Relaxed surfaces of TaMo2Be2 (P4/mbm)

Miller indices refer to the conventional cell with roughly a = 6.3 Å, c = 3.3 Å. A slab's termination, or an adsorbate's site, needn't be the most stable one. Unless it was free, the lattice is the bulk crystal's, which may come from another functional.

A (001) slab (12 Be, 12 Mo and 6 Ta atoms), relaxed in r2SCAN with the first 16 atoms held:
30
Lattice="6.3011 0 0 0 6.3011 0 0 0 23.0195" pbc="T T F"
Be 3.871 0.721 6.296
Be 0.721 2.43 6.296
Be 5.58 3.871 6.296
Be 2.43 5.58 6.296
Ta 0 0 6.374
Ta 3.151 3.151 6.374
Mo 2.03 1.12 7.784
Mo 5.181 2.03 7.784
Mo 1.12 4.271 7.784
Mo 4.271 5.181 7.784
Ta 0 0 9.448
Be 3.875 0.724 9.448
Be 0.724 2.426 9.448
Ta 3.151 3.151 9.448
Be 5.577 3.875 9.448
Be 2.426 5.577 9.448
Mo 2.038 1.112 11.028
Mo 5.189 2.038 11.028
Mo 1.112 4.263 11.028
Mo 4.263 5.189 11.028
Be 3.88 0.729 12.619
Be 0.729 2.422 12.619
Be 5.572 3.88 12.619
Be 2.422 5.572 12.619
Ta 0 0 12.72
Ta 3.151 3.151 12.72
Mo 2.068 1.082 14.148
Mo 5.219 2.068 14.148
Mo 1.082 4.233 14.148
Mo 4.233 5.219 14.148

A (001) slab with N added as an adsorbate (12 Be, 12 Mo, 1 N and 6 Ta atoms), relaxed in r2SCAN with the first 14 atoms held:
31
Lattice="6.3011 0 0 0 6.3011 0 0 0 23.0195" pbc="T T F"
Mo 2.067 1.083 6.335
Mo 5.218 2.067 6.335
Mo 1.083 4.234 6.335
Mo 4.234 5.218 6.335
Ta 0 0 7.77
Ta 3.151 3.151 7.77
Be 3.879 0.728 7.864
Be 0.728 2.422 7.864
Be 5.573 3.879 7.864
Be 2.422 5.573 7.864
Mo 2.036 1.114 9.448
Mo 5.187 2.036 9.448
Mo 1.114 4.265 9.448
Mo 4.265 5.187 9.448
Be 3.875 0.737 11.018
Ta 3.153 3.147 11.022
Be 5.582 3.869 11.017
Be 2.413 5.576 11.018
Ta 0.003 6.298 11.022
Be 0.734 2.416 11.082
Mo 4.252 5.199 12.542
Mo 5.161 2.017 12.739
Mo 1.135 4.291 12.739
Mo 2.08 1.07 12.773
Be 0.72 2.432 14.173
Ta 3.222 3.174 14.174
Ta 6.278 6.23 14.174
Be 3.953 0.586 14.303
Be 5.495 3.957 14.256
Be 2.565 5.499 14.303
N 4.297 5.156 14.732

A (001) slab with N added as an adsorbate (12 Be, 12 Mo, 1 N and 6 Ta atoms), relaxed in r2SCAN with the first 16 atoms held:
31
Lattice="6.3011 0 0 0 6.3011 0 0 0 23.0195" pbc="T T F"
Be 3.871 0.721 6.296
Be 0.721 2.43 6.296
Be 5.58 3.871 6.296
Be 2.43 5.58 6.296
Ta 0 0 6.374
Ta 3.151 3.151 6.374
Mo 2.03 1.12 7.784
Mo 5.181 2.03 7.784
Mo 1.12 4.271 7.784
Mo 4.271 5.181 7.784
Ta 0 0 9.448
Be 3.875 0.724 9.448
Be 0.724 2.426 9.448
Ta 3.151 3.151 9.448
Be 5.577 3.875 9.448
Be 2.426 5.577 9.448
Mo 2.04 1.11 11.04
Mo 5.183 2.024 11.031
Mo 1.127 4.268 11.031
Mo 4.252 5.199 11.027
Be 5.564 3.888 12.514
Ta 0.014 0.013 12.704
Be 3.881 0.724 12.674
Be 0.709 2.441 12.661
Ta 3.138 3.136 12.704
Be 2.427 5.57 12.674
Mo 2.042 1.108 14.146
Mo 5.17 2.194 14.214
Mo 0.957 4.282 14.214
Mo 4.346 5.106 14.205
N 5.579 3.873 15.17

A (001) slab with O added as an adsorbate (12 Be, 12 Mo, 1 O and 6 Ta atoms), relaxed in r2SCAN with the first 16 atoms held:
31
Lattice="6.3011 0 0 0 6.3011 0 0 0 23.0195" pbc="T T F"
Be 3.871 0.721 6.296
Be 0.721 2.43 6.296
Be 5.58 3.871 6.296
Be 2.43 5.58 6.296
Ta 0 0 6.374
Ta 3.151 3.151 6.374
Mo 2.03 1.12 7.784
Mo 5.181 2.03 7.784
Mo 1.12 4.271 7.784
Mo 4.271 5.181 7.784
Ta 0 0 9.448
Be 3.875 0.724 9.448
Be 0.724 2.426 9.448
Ta 3.151 3.151 9.448
Be 5.577 3.875 9.448
Be 2.426 5.577 9.448
Mo 2.047 1.104 11.021
Mo 5.18 2.039 11.03
Mo 1.111 4.271 11.03
Mo 4.265 5.186 11.038
Be 0.743 2.407 12.519
Be 3.871 0.738 12.627
Be 2.413 5.58 12.628
Ta 3.175 3.164 12.714
Be 5.587 3.864 12.703
Ta 6.288 6.276 12.713
Mo 1.994 1.156 14.183
Mo 5.351 1.97 14.203
Mo 1.18 4.1 14.203
Mo 4.175 5.279 14.164
O 0.724 2.427 15.254

A (001) slab with O added as an adsorbate (12 Be, 12 Mo, 1 O and 6 Ta atoms), relaxed in r2SCAN with the first 16 atoms held:
31
Lattice="6.3011 0 0 0 6.3011 0 0 0 23.0195" pbc="T T F"
Be 3.871 0.721 6.296
Be 0.721 2.43 6.296
Be 5.58 3.871 6.296
Be 2.43 5.58 6.296
Ta 0 0 6.374
Ta 3.151 3.151 6.374
Mo 2.03 1.12 7.784
Mo 5.181 2.03 7.784
Mo 1.12 4.271 7.784
Mo 4.271 5.181 7.784
Ta 0 0 9.448
Be 3.875 0.724 9.448
Be 0.724 2.426 9.448
Ta 3.151 3.151 9.448
Be 5.577 3.875 9.448
Be 2.426 5.577 9.448
Mo 2.031 1.119 11.022
Mo 5.199 2.048 11.032
Mo 1.102 4.253 11.032
Mo 4.27 5.182 11.022
Be 3.887 0.737 12.543
Be 2.414 5.564 12.543
Be 0.741 2.41 12.641
Be 5.56 3.891 12.641
Ta 0 0 12.738
Ta 3.151 3.151 12.738
Mo 2.192 0.958 14.157
Mo 5.225 2.074 14.221
Mo 1.076 4.227 14.221
Mo 4.109 5.342 14.157
O 0 3.15 15.424
